Ba2Ag5BiSe5S (Cm)

Ba2Ag5BiSe5S was modelled from Ba2Ag5BiS6 (C2/m; itself a constructed crystal) by replacing 83.3% of the S by Se in an ordered pattern.

Method
Structure relaxed by r2SCAN in a DFT program. Also run on that structure: the hybrid HSE06. Relaxed separately: PBEsol.

Computing times, on virtual CPUs of a shared AMD EPYC server
Method | k-points | One run
r2SCAN | 6×6×2 | 92 s on 2 CPUs
PBEsol | 6×6×2 | 1.7 min on 1 CPU
HSE06 | 4×4×1 | 2.1 min on 2 CPUs
One run is the wall time to compute the 14-atom cell from scratch, at fixed geometry with those k-points, plus any analysis of its bands, orbitals and charges, which differs between methods.

Spin-orbit coupling is left out of the properties listed below, though the crystal holds Bi. The formation energy's elemental references include the S8 molecule.

Structure
Monoclinic, Cm (No. 8), with a = 14.211 Å, b = 4.375 Å, c = 11.693 Å, β = 94.6°
Se 2a (0.8723, 0, 0.5462), 2a (0.8354, 0, 0.8992), 2a (0.1620, 0, 0.0992), 2a (0.5860, 0, 0.7363), 2a (0.4150, 0, 0.2597)
S 2a (0.1323, 0, 0.4502)
Ag 2a (0.9968, 0, 0.0048), 2a (0.9795, 0, 0.7589), 2a (0.0238, 0, 0.2513), 2a (0.6339, 0, 0.9646), 2a (0.3600, 0, 0.0347)
Ba 2a (0.7440, 0, 0.2977), 2a (0.2535, 0, 0.6995)
Bi 2a (0.5053, 0, 0.4975)

Properties
Property | r2SCAN | HSE06 | PBEsol
Band gap (eV) | 1.15 | 1.61 | 0.77
Formation energy (eV/atom) | −0.858 | n/a | −0.716
Volume per atom (Å³) | 25.88 | n/a | 24.61
Bulk modulus (GPa) | n/a | n/a | 54

In r2SCAN the gap is indirect; the valence edge is mainly Se p and Ag d.

Stability
At 0 K, r2SCAN finds it unstable, with imaginary vibration at the zone centre (down to 35i cm⁻¹). Its r2SCAN energy of mixing from Ba2Ag5BiS6 and Ba2Ag5BiSe6 in the C2/m structure is +3 meV/atom.